Relaxed structures from a DFT study of gaseous Se(OH)(OMe); name: hydroxo(methoxo)selenium

They can include metastable forms and fragments. An ion may have rearranged or come apart. Learned potentials proposed many of the starting structures.

The neutral form of Se(OH)(OMe) (1 C, 4 H, 2 O and 1 Se atoms, singlet), relaxed in ωB97X-D3(BJ):
8
pbc="F F F"
Se -0.566 -0.693 -1.416
O -0.765 1.06 -1.681
H -0.074 1.347 -2.289
C 0.25 -0.325 1.137
O 0.695 -0.682 -0.174
H 1.117 -0.414 1.793
H -0.541 -0.999 1.478
H -0.116 0.705 1.153

The cation of Se(OH)(OMe) (1 C, 4 H, 2 O and 1 Se atoms, charge +1, doublet), relaxed in ωB97X-D3(BJ):
8
pbc="F F F"
Se 0.332 -0.238 -1.735
O -0.683 1.042 -1.184
H -1.045 1.587 -1.905
C 0.238 -0.435 1.048
O 0.737 -0.92 -0.251
H 0.708 -1.105 1.764
H -0.846 -0.524 1.069
H 0.56 0.594 1.193

The anion of Se(OH)(OMe) (1 C, 4 H, 2 O and 1 Se atoms, charge -1, doublet), relaxed in ωB97X-D3(BJ):
8
pbc="F F F"
Se -0.396 0.237 -1.233
O -1.168 1.761 -2.259
H -0.618 1.804 -3.046
C 0.425 -0.756 1.337
O 0.783 -0.819 -0.002
H 0.783 -1.653 1.873
H -0.669 -0.695 1.477
H 0.86 0.121 1.852
